Relaxed structures from a DFT study of Te on Ga's site in free-standing monolayer GaTe

They can include metastable forms and reference structures, such as a clean host or a free molecule. Learned potentials proposed many of the starting structures, and made any amorphous part.

A slab (Ga127Te129, charge +1), relaxed in r2SCAN+rVV10:
256
Lattice="32.5154 0 0 -16.2577 28.1592 0 0 0 21" pbc="T T F"
Te 8.13 2.343 8.03
Te 12.194 2.346 8.023
Te 16.258 2.345 8.024
Te 20.322 2.346 8.023
Te 24.386 2.343 8.03
Te 4.069 2.355 8.006
Te 28.447 2.354 8.006
Te 6.1 5.878 8.032
Te 10.163 5.865 8.023
Te 14.226 5.863 8.024
Te 18.289 5.863 8.024
Te 22.353 5.865 8.023
Te 26.415 5.878 8.033
Te -2.048 5.963 7.987
Te 2.048 5.964 7.987
Te -4.079 9.426 8.021
Te 0 9.426 8.033
Te 4.079 9.426 8.02
Te 8.134 9.392 8.022
Te 12.196 9.381 8.024
Te 16.258 9.379 8.023
Te 20.32 9.381 8.024
Te 24.382 9.391 8.022
Te -6.1 12.918 8.02
Te -2.034 12.928 8.022
Te 2.034 12.928 8.022
Te 6.101 12.918 8.02
Te 10.162 12.902 8.024
Te 14.226 12.895 8.023
Te 18.29 12.895 8.023
Te 22.354 12.901 8.024
Te -8.123 16.416 8.019
Te -4.064 16.435 8.025
Te 0 16.438 8.023
Te 4.064 16.435 8.025
Te 8.123 16.417 8.019
Te 12.191 16.41 8.022
Te 16.258 16.409 8.022
Te 20.325 16.41 8.022
Te -10.144 19.911 8.024
Te -6.092 19.945 8.024
Te 6.092 19.945 8.024
Te 10.144 19.911 8.024
Te 14.219 19.922 8.03
Te 18.296 19.922 8.03
Te -2.031 19.951 8.024
Te 2.031 19.951 8.024
Te -12.132 23.391 7.968
Te 12.131 23.391 7.968
Te 16.258 23.436 8.029
Te -8.12 23.461 8.036
Te -4.06 23.466 8.021
Te 0 23.469 8.024
Te 4.06 23.466 8.021
Te 8.12 23.461 8.036
Te -10.156 26.972 8.007
Te -6.095 26.985 8.025
Te -2.032 26.986 8.025
Te 2.032 26.986 8.025
Te 6.095 26.985 8.025
Te 10.156 26.971 8.007
Te 0.001 2.415 8.222
Te -14.256 26.952 8.231
Te 14.256 26.953 8.231
Ga 4.113 0.005 9.292
Ga 12.197 0.001 9.286
Ga 16.258 0 9.286
Ga 20.318 0.001 9.286
Ga 28.401 0.004 9.293
Ga 6.11 3.528 9.283
Ga 10.17 3.522 9.286
Ga 14.228 3.519 9.286
Ga 18.288 3.519 9.286
Ga 22.346 3.522 9.286
Ga 26.405 3.528 9.283
Ga 2.169 3.686 9.279
Ga 30.347 3.684 9.28
Ga 12.198 7.038 9.286
Ga 16.258 7.036 9.286
Ga 20.317 7.038 9.286
Ga -4.094 7.097 9.284
Ga 0 7.09 9.285
Ga 4.095 7.097 9.284
Ga 8.146 7.052 9.286
Ga 24.37 7.051 9.286
Ga -2.046 10.594 9.287
Ga 2.046 10.594 9.287
Ga 6.118 10.584 9.287
Ga 10.17 10.559 9.286
Ga 14.229 10.552 9.286
Ga 18.287 10.552 9.286
Ga 22.346 10.559 9.286
Ga 26.398 10.584 9.287
Ga -4.072 14.093 9.286
Ga 0 14.098 9.286
Ga 4.072 14.093 9.286
Ga 8.134 14.079 9.286
Ga 12.197 14.067 9.286
Ga 16.258 14.065 9.286
Ga 20.319 14.067 9.286
Ga 24.382 14.079 9.286
Ga -6.099 17.599 9.286
Ga -2.032 17.608 9.286
Ga 2.033 17.608 9.286
Ga 6.1 17.6 9.286
Ga 10.155 17.569 9.287
Ga 14.224 17.572 9.287
Ga 18.291 17.572 9.287
Ga 22.361 17.569 9.287
Ga -8.125 21.105 9.287
Ga -4.062 21.121 9.286
Ga 0 21.124 9.286
Ga 4.062 21.121 9.286
Ga 8.125 21.105 9.287
Ga 12.17 21.073 9.285
Ga 16.258 21.083 9.286
Ga 20.345 21.072 9.284
Ga -14.133 24.48 9.279
Ga 14.133 24.482 9.278
Ga -10.162 24.621 9.283
Ga -6.083 24.638 9.287
Ga -2.031 24.64 9.286
Ga 2.03 24.64 9.286
Ga 6.083 24.637 9.287
Ga 10.162 24.62 9.284
Ga -8.126 28.15 9.284
Ga 8.126 28.149 9.285
Ga 0.001 1.327 10.499
Te 16.259 26.926 10.498
Ga 4.114 0.004 11.708
Ga 12.197 0.001 11.713
Ga 16.258 0 11.713
Ga 20.318 0.001 11.713
Ga 28.403 0.004 11.709
Ga 6.111 3.528 11.714
Ga 10.17 3.522 11.713
Ga 14.228 3.519 11.713
Ga 18.288 3.519 11.713
Ga 22.346 3.522 11.713
Ga 26.405 3.528 11.714
Ga 2.169 3.685 11.72
Ga 30.347 3.685 11.72
Ga 12.198 7.038 11.713
Ga 16.258 7.036 11.713
Ga 20.317 7.038 11.713
Ga -4.095 7.097 11.715
Ga 0 7.089 11.715
Ga 4.095 7.097 11.714
Ga 8.145 7.051 11.712
Ga 24.37 7.051 11.712
Ga -2.045 10.594 11.713
Ga 2.046 10.594 11.712
Ga 6.118 10.584 11.712
Ga 10.17 10.559 11.713
Ga 14.229 10.552 11.713
Ga 18.287 10.552 11.713
Ga 22.346 10.559 11.713
Ga 26.398 10.584 11.713
Ga -4.072 14.093 11.713
Ga 0 14.098 11.713
Ga 4.072 14.093 11.713
Ga 8.134 14.079 11.713
Ga 12.197 14.067 11.713
Ga 16.258 14.065 11.713
Ga 20.319 14.067 11.713
Ga 24.382 14.079 11.713
Ga -6.099 17.599 11.713
Ga -2.032 17.608 11.713
Ga 2.033 17.608 11.713
Ga 6.1 17.6 11.713
Ga 10.155 17.569 11.712
Ga 14.224 17.572 11.713
Ga 18.291 17.572 11.713
Ga 22.361 17.569 11.712
Ga -8.125 21.105 11.713
Ga -4.062 21.121 11.713
Ga 0 21.124 11.713
Ga 4.062 21.121 11.713
Ga 8.124 21.105 11.712
Ga 12.17 21.073 11.716
Ga 16.258 21.083 11.714
Ga 20.346 21.073 11.715
Ga -14.133 24.483 11.724
Ga 14.133 24.484 11.724
Ga -10.161 24.62 11.716
Ga -6.083 24.638 11.711
Ga -2.031 24.64 11.713
Ga 2.03 24.64 11.713
Ga 6.083 24.638 11.712
Ga 10.161 24.62 11.717
Ga -8.126 28.15 11.713
Ga 8.126 28.149 11.714
Te 0 2.414 12.776
Te -14.256 26.954 12.769
Te 14.257 26.954 12.769
Te 8.13 2.343 12.969
Te 12.194 2.346 12.976
Te 16.258 2.345 12.975
Te 20.322 2.346 12.976
Te 24.386 2.343 12.969
Te 4.069 2.355 12.994
Te 28.447 2.355 12.994
Te 6.1 5.878 12.966
Te 10.163 5.865 12.976
Te 14.226 5.863 12.975
Te 18.289 5.863 12.975
Te 22.353 5.865 12.976
Te 26.415 5.878 12.966
Te -2.048 5.964 13.012
Te 2.048 5.964 13.012
Te -4.079 9.425 12.979
Te 0 9.426 12.966
Te 4.079 9.426 12.978
Te 8.134 9.392 12.977
Te 12.196 9.381 12.975
Te 16.258 9.379 12.976
Te 20.32 9.381 12.975
Te 24.382 9.391 12.977
Te -6.1 12.918 12.979
Te -2.034 12.928 12.977
Te 2.034 12.928 12.977
Te 6.101 12.918 12.979
Te 10.162 12.902 12.975
Te 14.226 12.895 12.976
Te 18.29 12.895 12.976
Te 22.354 12.901 12.975
Te -8.123 16.416 12.98
Te -4.064 16.435 12.974
Te 0 16.438 12.976
Te 4.064 16.435 12.974
Te 8.123 16.417 12.98
Te 12.191 16.41 12.977
Te 16.258 16.409 12.977
Te 20.325 16.41 12.977
Te -10.144 19.91 12.976
Te -6.092 19.945 12.975
Te 6.092 19.945 12.975
Te 10.144 19.911 12.976
Te 14.219 19.921 12.97
Te 18.297 19.922 12.97
Te -2.031 19.951 12.975
Te 2.031 19.951 12.975
Te -12.131 23.391 13.032
Te 12.131 23.391 13.032
Te 16.257 23.436 12.971
Te -8.119 23.461 12.963
Te -4.06 23.466 12.978
Te 0 23.469 12.975
Te 4.06 23.466 12.978
Te 8.119 23.461 12.963
Te -10.155 26.971 12.992
Te -6.095 26.985 12.973
Te -2.032 26.986 12.974
Te 2.032 26.986 12.974
Te 6.095 26.985 12.973
Te 10.155 26.971 12.992

A slab (Ga71Te73, net moment 1 μB), relaxed in rev-vdW-DF2:
144
Lattice="24.6431 0 0 -12.3216 21.3416 0 0 0 21" pbc="T T F"
Te 10.105 20.064 7.537
Te 16.401 2.382 7.747
Te 20.523 2.423 7.716
Te -0.01 2.474 7.674
Te 6.089 20.142 7.699
Te 8.192 2.368 7.833
Te 12.295 2.374 7.795
Te 2.057 5.9 7.838
Te 6.153 5.905 7.832
Te 10.255 5.927 7.81
Te 14.358 5.941 7.78
Te -2.06 5.954 7.782
Te 18.464 5.957 7.751
Te -4.113 9.505 7.78
Te 0.003 9.483 7.796
Te 4.105 9.465 7.811
Te 8.214 9.481 7.815
Te 12.318 9.494 7.805
Te 16.418 9.508 7.795
Te -2.062 13.05 7.809
Te 2.05 13.032 7.794
Te 6.159 13.023 7.795
Te -6.166 13.065 7.808
Te 10.286 13.053 7.811
Te 14.373 13.06 7.819
Te -4.132 16.614 7.848
Te -0.02 16.597 7.8
Te 4.087 16.582 7.763
Te 8.204 16.561 7.753
Te -10.239 20.153 7.819
Te -2.084 20.152 7.81
Te 2.017 20.155 7.768
Te 12.398 16.637 7.904
Te 4.099 2.313 7.954
Te -8.247 16.644 7.951
Te -6.224 20.169 7.966
Ga 24.461 0.004 8.654
Ga 20.48 0.013 8.891
Ga 16.396 0.007 9.019
Ga -2.061 3.574 9.038
Ga 14.357 3.566 9.05
Ga 18.453 3.58 9.011
Ga 20.517 7.132 9.047
Ga 6.15 17.777 9.006
Ga 10.247 17.784 9.005
Ga 8.218 0.01 9.137
Ga 12.297 0 9.068
Ga 2.026 3.536 9.141
Ga 10.251 3.557 9.092
Ga -0.002 7.116 9.079
Ga 4.11 7.102 9.108
Ga 8.207 7.108 9.097
Ga 12.311 7.12 9.076
Ga 16.414 7.128 9.053
Ga -6.164 10.687 9.069
Ga -2.056 10.671 9.07
Ga 2.054 10.664 9.08
Ga 6.155 10.658 9.085
Ga 10.269 10.676 9.087
Ga 14.368 10.686 9.086
Ga -4.113 14.233 9.103
Ga 0 14.225 9.077
Ga 4.105 14.219 9.062
Ga 8.211 14.209 9.071
Ga 12.33 14.232 9.121
Ga 16.426 14.221 9.127
Ga -2.062 17.788 9.102
Ga 2.043 17.784 9.051
Ga 6.166 3.554 9.154
Ga -6.154 17.78 9.199
Ga -10.264 17.877 9.296
Ga -8.282 21.315 9.315
Te 12.449 20.965 11.25
Ga 20.46 0.064 11.343
Ga 12.342 0 11.525
Ga 16.425 0.013 11.477
Ga -2.017 3.553 11.502
Ga 14.368 3.565 11.506
Ga 18.462 3.584 11.467
Ga -4.113 7.12 11.502
Ga 0 7.113 11.535
Ga 12.317 7.118 11.532
Ga 16.419 7.123 11.509
Ga -6.147 10.66 11.526
Ga -2.049 10.665 11.528
Ga 2.059 10.666 11.537
Ga 6.161 10.666 11.542
Ga 10.272 10.678 11.545
Ga 14.37 10.682 11.543
Ga 0.012 14.223 11.533
Ga 4.114 14.224 11.519
Ga 8.22 14.211 11.529
Ga 10.244 17.743 11.465
Ga 2.06 17.786 11.507
Ga 6.156 17.78 11.462
Ga 2.01 3.538 11.607
Ga 6.164 3.544 11.608
Ga 10.263 3.558 11.55
Ga 4.114 7.109 11.564
Ga 8.211 7.111 11.555
Ga -8.176 14.188 11.578
Ga -4.096 14.22 11.562
Ga 12.34 14.245 11.577
Ga -2.037 17.782 11.561
Ga -4.045 21.334 11.588
Ga -6.133 17.768 11.653
Ga -10.18 17.905 11.785
Ga -8.252 21.241 11.801
Te 20.519 2.371 12.707
Te 6.193 20.165 12.72
Te 10.158 20.178 12.665
Te 12.336 2.372 12.801
Te 16.436 2.376 12.762
Te -2.073 5.923 12.778
Te 2.047 5.939 12.83
Te 10.275 5.932 12.822
Te 14.378 5.928 12.794
Te 18.476 5.93 12.775
Te -4.1 9.47 12.801
Te 0.001 9.482 12.812
Te 4.109 9.489 12.826
Te 8.218 9.491 12.82
Te 12.323 9.484 12.817
Te 16.432 9.483 12.8
Te -6.125 12.994 12.843
Te -2.032 13.028 12.815
Te 2.068 13.042 12.808
Te 6.161 13.045 12.809
Te 10.269 13.049 12.828
Te 14.381 13.035 12.849
Te 0.031 16.594 12.81
Te 4.123 16.611 12.775
Te 8.193 16.608 12.775
Te 12.288 16.642 12.822
Te -1.984 20.15 12.847
Te 2.088 20.159 12.784
Te 4.092 2.384 12.879
Te 8.24 2.372 12.865
Te -0.045 2.495 12.941
Te 6.167 5.936 12.855
Te -8.158 16.499 12.897
Te -4.054 16.573 12.873
Te -6.043 20.157 12.899
Te -9.82 19.918 13.463

A slab (Ga127Te129, net moment 1 μB), relaxed in r2SCAN+rVV10:
256
Lattice="32.5154 0 0 -16.2577 28.1592 0 0 0 21" pbc="T T F"
Te 14.054 26.887 7.533
Te 24.361 2.356 7.744
Te 28.439 2.394 7.719
Te -0.006 2.467 7.667
Te 10.09 26.971 7.71
Te 12.174 2.343 7.845
Te 16.238 2.348 7.807
Te 20.299 2.351 7.778
Te -2.038 5.9 7.789
Te 14.21 5.866 7.822
Te 18.272 5.873 7.796
Te 22.336 5.881 7.772
Te 26.404 5.896 7.752
Te -4.068 9.408 7.783
Te 0.008 9.387 7.809
Te 4.067 9.368 7.837
Te 8.124 9.371 7.843
Te 12.186 9.383 7.829
Te 16.247 9.392 7.814
Te 20.31 9.399 7.796
Te 24.376 9.407 7.784
Te -6.1 12.921 7.799
Te -2.029 12.911 7.806
Te 2.037 12.9 7.818
Te 6.098 12.894 7.827
Te 10.161 12.902 7.828
Te 14.224 12.91 7.824
Te 18.285 12.918 7.817
Te 22.346 12.923 7.806
Te -8.131 16.44 7.822
Te -4.066 16.434 7.817
Te 0.001 16.425 7.813
Te 4.066 16.418 7.814
Te 8.131 16.415 7.817
Te 12.202 16.43 7.828
Te 16.263 16.436 7.836
Te 20.32 16.444 7.836
Te -2.038 19.948 7.822
Te 2.028 19.94 7.807
Te 6.094 19.934 7.8
Te 10.165 19.931 7.807
Te -6.106 19.959 7.849
Te 14.251 19.961 7.836
Te 8.112 23.448 7.768
Te 12.188 23.427 7.77
Te -4.08 23.469 7.849
Te -0.012 23.463 7.812
Te 4.051 23.458 7.788
Te -14.193 26.982 7.846
Te -2.05 26.984 7.824
Te 2.011 26.984 7.792
Te 6.062 26.983 7.763
Te 8.112 2.338 7.877
Te 2.042 5.843 7.857
Te 6.091 5.836 7.866
Te 10.15 5.857 7.851
Te -10.16 19.967 7.854
Te 18.297 19.963 7.857
Te -8.15 23.482 7.897
Te 16.345 23.507 7.945
Te -6.119 26.979 7.86
Te 4.062 2.278 7.995
Te -12.219 23.51 8.002
Te -10.221 26.997 8.024
Ga 32.321 0.019 8.579
Ga 28.397 0.011 8.885
Ga 20.301 0.003 9.039
Ga 24.351 0.008 9.002
Ga -2.042 3.541 9.019
Ga 22.336 3.53 9.023
Ga 26.391 3.543 8.992
Ga 20.308 7.049 9.047
Ga 24.371 7.054 9.029
Ga 28.431 7.062 9.034
Ga -6.103 10.572 9.048
Ga 6.086 24.638 9.03
Ga 10.152 24.631 8.998
Ga 14.207 24.642 9.009
Ga 16.246 0.001 9.067
Ga 2.008 3.501 9.138
Ga 10.149 3.514 9.121
Ga 14.214 3.52 9.084
Ga 18.275 3.525 9.053
Ga 0 7.045 9.074
Ga 4.071 7.031 9.117
Ga 8.121 7.028 9.114
Ga 12.186 7.039 9.094
Ga 16.246 7.043 9.07
Ga -2.032 10.561 9.059
Ga 2.035 10.555 9.083
Ga 6.095 10.551 9.096
Ga 10.158 10.555 9.092
Ga 14.219 10.562 9.082
Ga 18.282 10.568 9.068
Ga 22.344 10.572 9.055
Ga -8.132 14.088 9.068
Ga -4.065 14.083 9.066
Ga 0.003 14.078 9.072
Ga 4.067 14.074 9.08
Ga 8.128 14.072 9.084
Ga 12.194 14.081 9.085
Ga 16.255 14.085 9.086
Ga 20.318 14.09 9.079
Ga -10.158 17.611 9.095
Ga -6.097 17.603 9.087
Ga -2.03 17.599 9.077
Ga 2.034 17.596 9.071
Ga 6.098 17.592 9.071
Ga 10.16 17.59 9.078
Ga 14.233 17.608 9.093
Ga 18.291 17.613 9.105
Ga -8.131 21.126 9.133
Ga -4.063 21.119 9.099
Ga -0.001 21.117 9.073
Ga 4.063 21.115 9.057
Ga 8.127 21.111 9.051
Ga 12.193 21.102 9.072
Ga 16.272 21.122 9.135
Ga -6.101 24.641 9.136
Ga -2.036 24.639 9.087
Ga 2.025 24.639 9.056
Ga -4.076 28.154 9.102
Ga 8.141 0.008 9.167
Ga 6.105 3.513 9.175
Ga -12.19 21.109 9.153
Ga -10.149 24.631 9.236
Ga -14.214 24.736 9.328
Ga -12.265 28.128 9.352
Te 16.396 27.783 11.126
Ga 28.384 0.057 11.309
Ga 24.372 0.016 11.429
Ga 22.344 3.528 11.449
Ga 26.395 3.546 11.417
Ga 10.153 24.636 11.424
Ga 14.205 24.605 11.44
Ga 16.272 0.002 11.493
Ga 20.324 0.005 11.465
Ga -1.998 3.517 11.453
Ga 10.158 3.518 11.548
Ga 14.227 3.522 11.51
Ga 18.286 3.525 11.479
Ga -0.003 7.042 11.499
Ga 4.069 7.035 11.542
Ga 8.124 7.034 11.542
Ga 12.193 7.042 11.52
Ga 16.254 7.043 11.497
Ga 20.315 7.045 11.473
Ga 24.375 7.048 11.455
Ga 28.436 7.052 11.458
Ga -6.099 10.56 11.475
Ga -2.034 10.558 11.486
Ga 2.032 10.556 11.51
Ga 6.095 10.557 11.522
Ga 10.16 10.56 11.519
Ga 14.223 10.562 11.509
Ga 18.286 10.563 11.495
Ga 22.348 10.564 11.481
Ga -8.124 14.07 11.494
Ga -4.061 14.075 11.492
Ga 0.004 14.076 11.498
Ga 4.067 14.077 11.507
Ga 8.129 14.078 11.511
Ga 12.194 14.082 11.512
Ga 16.256 14.081 11.512
Ga 20.32 14.082 11.505
Ga -10.142 17.583 11.522
Ga -6.087 17.589 11.514
Ga -2.024 17.594 11.503
Ga 2.038 17.597 11.497
Ga 6.1 17.599 11.497
Ga 10.161 17.597 11.505
Ga 14.23 17.608 11.52
Ga 18.289 17.608 11.533
Ga -4.049 21.112 11.525
Ga 0.01 21.116 11.5
Ga 4.07 21.119 11.483
Ga 8.132 21.12 11.478
Ga 12.198 21.106 11.499
Ga -2.016 24.637 11.514
Ga 2.039 24.64 11.483
Ga 6.095 24.643 11.456
Ga -4.038 28.153 11.529
Ga 1.991 3.499 11.573
Ga 6.099 3.503 11.598
Ga -12.153 21.077 11.572
Ga -8.114 21.109 11.561
Ga 16.276 21.136 11.56
Ga -6.077 24.634 11.564
Ga -8.066 28.151 11.586
Ga -10.132 24.621 11.659
Ga -14.13 24.778 11.793
Ga -12.254 28.039 11.815
Te 28.43 2.349 12.64
Te 14.159 27.031 12.59
Te 20.328 2.35 12.724
Te 24.387 2.354 12.694
Te -2.059 5.863 12.715
Te 18.294 5.868 12.743
Te 22.353 5.866 12.719
Te 26.406 5.868 12.708
Te -4.072 9.384 12.736
Te 20.323 9.384 12.743
Te 24.383 9.384 12.729
Te -6.092 12.894 12.748
Te 6.103 19.953 12.746
Te 4.078 23.471 12.734
Te 8.134 23.483 12.713
Te 12.169 23.481 12.723
Te 2.053 26.988 12.742
Te 6.11 26.992 12.713
Te 10.184 27 12.656
Te 8.152 2.348 12.843
Te 12.21 2.346 12.784
Te 16.27 2.348 12.754
Te -0.049 2.418 12.848
Te 4.042 2.36 12.842
Te 2.015 5.875 12.781
Te 6.097 5.875 12.822
Te 10.169 5.873 12.794
Te 14.233 5.869 12.769
Te -0.011 9.386 12.759
Te 4.059 9.391 12.784
Te 8.129 9.391 12.785
Te 12.196 9.39 12.776
Te 16.26 9.387 12.759
Te -2.031 12.9 12.751
Te 2.032 12.905 12.764
Te 6.096 12.909 12.773
Te 10.161 12.91 12.773
Te 14.225 12.907 12.771
Te 18.29 12.903 12.764
Te 22.356 12.901 12.753
Te -8.112 16.4 12.771
Te -4.051 16.413 12.763
Te 0.009 16.421 12.76
Te 4.069 16.428 12.76
Te 8.128 16.429 12.765
Te 12.192 16.431 12.77
Te 16.254 16.422 12.779
Te 20.327 16.42 12.775
Te -10.124 19.894 12.821
Te -6.069 19.924 12.79
Te -2.011 19.936 12.77
Te 2.046 19.946 12.753
Te 18.292 19.938 12.82
Te 10.156 19.952 12.754
Te 14.22 19.954 12.787
Te -4.028 23.454 12.791
Te 0.023 23.463 12.759
Te 16.222 23.51 12.78
Te -6.028 26.978 12.83
Te -1.995 26.985 12.773
Te -12.138 23.362 12.878
Te -8.072 23.435 12.857
Te -10.044 26.988 12.878
Te -13.818 26.762 13.467

A slab (Ga71Te73, charge -1), relaxed in rev-vdW-DF2:
144
Lattice="24.6431 0 0 -12.3216 21.3416 0 0 0 21" pbc="T T F"
Te 10.041 20.037 7.455
Te -0.027 2.481 7.729
Te 16.403 2.383 7.818
Te 20.545 2.444 7.818
Te 18.466 5.957 7.818
Te -4.103 9.502 7.841
Te 4.087 16.583 7.828
Te 8.207 16.557 7.81
Te -10.205 20.139 7.814
Te 6.088 20.148 7.769
Te 2.018 20.158 7.846
Te 8.173 2.364 7.921
Te 12.288 2.371 7.876
Te -2.057 5.934 7.904
Te 6.139 5.894 7.916
Te 10.245 5.92 7.887
Te 14.354 5.937 7.85
Te 0.005 9.471 7.883
Te 4.095 9.454 7.885
Te 8.206 9.472 7.887
Te 12.314 9.487 7.867
Te 16.42 9.505 7.856
Te -2.056 13.046 7.882
Te 2.051 13.028 7.871
Te 6.157 13.018 7.862
Te 10.28 13.049 7.862
Te -6.156 13.057 7.865
Te 14.375 13.059 7.867
Te -4.124 16.617 7.918
Te -0.017 16.599 7.872
Te -2.085 20.154 7.891
Te 2.043 5.864 7.974
Te -8.224 16.627 7.982
Te 12.398 16.652 7.966
Te 4.062 2.316 8.079
Te -6.233 20.173 8.057
Ga 12.093 21.306 8.556
Ga 20.513 0.006 8.932
Ga 16.404 0.009 9.093
Ga 14.358 3.561 9.12
Ga 18.459 3.582 9.086
Ga 12.305 7.115 9.142
Ga 16.419 7.125 9.116
Ga 20.515 7.135 9.128
Ga -6.154 10.681 9.127
Ga -2.053 10.665 9.146
Ga 10.264 10.677 9.144
Ga 14.367 10.689 9.138
Ga 0.003 14.227 9.148
Ga 4.108 14.221 9.128
Ga 8.212 14.216 9.129
Ga 2.048 17.785 9.121
Ga 6.16 17.776 9.064
Ga 10.252 17.84 9.051
Ga -0.024 21.337 9.148
Ga 8.209 0.004 9.224
Ga 10.237 3.55 9.171
Ga -2.031 3.555 9.202
Ga -0.006 7.111 9.196
Ga 4.1 7.094 9.203
Ga 8.191 7.099 9.171
Ga 2.052 10.658 9.16
Ga 6.144 10.653 9.153
Ga -8.21 14.222 9.174
Ga -4.111 14.233 9.166
Ga 12.327 14.24 9.163
Ga -2.059 17.788 9.176
Ga 1.968 3.491 9.313
Ga 6.142 3.546 9.251
Ga -6.162 17.773 9.264
Ga -10.245 17.885 9.337
Ga -8.319 21.303 9.406
Te 12.557 20.649 11.008
Ga 20.56 0.06 11.391
Ga 16.463 0.017 11.549
Ga 18.476 3.587 11.539
Ga 6.177 17.784 11.52
Ga 10.253 17.841 11.519
Ga 10.248 3.55 11.629
Ga 14.372 3.559 11.577
Ga -4.105 7.136 11.579
Ga 8.195 7.102 11.63
Ga 12.312 7.114 11.597
Ga 16.425 7.12 11.572
Ga -6.142 10.664 11.583
Ga -2.047 10.664 11.604
Ga 2.058 10.667 11.618
Ga 6.155 10.672 11.61
Ga 10.267 10.679 11.602
Ga 14.369 10.686 11.596
Ga -8.173 14.196 11.625
Ga -4.097 14.222 11.625
Ga 0.016 14.229 11.604
Ga 4.121 14.234 11.585
Ga 8.23 14.23 11.585
Ga 12.335 14.249 11.616
Ga -2.035 17.784 11.634
Ga 2.07 17.79 11.577
Ga 0.029 21.338 11.604
Ga -1.916 3.514 11.679
Ga 6.129 3.533 11.704
Ga -0.004 7.105 11.652
Ga 4.091 7.111 11.656
Ga -6.146 17.762 11.72
Ga -4.062 21.327 11.675
Ga 1.876 3.459 11.79
Ga -10.177 17.911 11.827
Ga -8.311 21.221 11.9
Te 10.344 20.278 12.677
Te 16.442 2.38 12.832
Te 20.52 2.364 12.76
Te 18.475 5.938 12.844
Te 4.137 16.621 12.837
Te 8.215 16.622 12.821
Te 12.282 16.647 12.832
Te 6.254 20.173 12.756
Te 8.228 2.368 12.948
Te 12.334 2.373 12.871
Te -2.103 5.944 12.861
Te 2.055 5.934 12.914
Te 6.157 5.936 12.939
Te 10.271 5.932 12.89
Te 14.377 5.929 12.855
Te -4.11 9.488 12.874
Te 0.001 9.498 12.899
Te 4.114 9.504 12.905
Te 8.216 9.491 12.88
Te 12.322 9.486 12.87
Te 16.43 9.488 12.85
Te -6.13 12.996 12.896
Te -2.031 13.036 12.879
Te 10.272 13.049 12.88
Te 14.378 13.04 12.891
Te 2.075 13.053 12.875
Te 6.173 13.056 12.867
Te -4.055 16.574 12.934
Te 0.039 16.6 12.879
Te -1.982 20.149 12.922
Te 2.112 20.162 12.851
Te 4.066 2.367 12.965
Te -8.157 16.485 12.962
Te -6.066 20.146 12.969
Te -0.079 2.512 13.223
Te -9.879 19.895 13.545
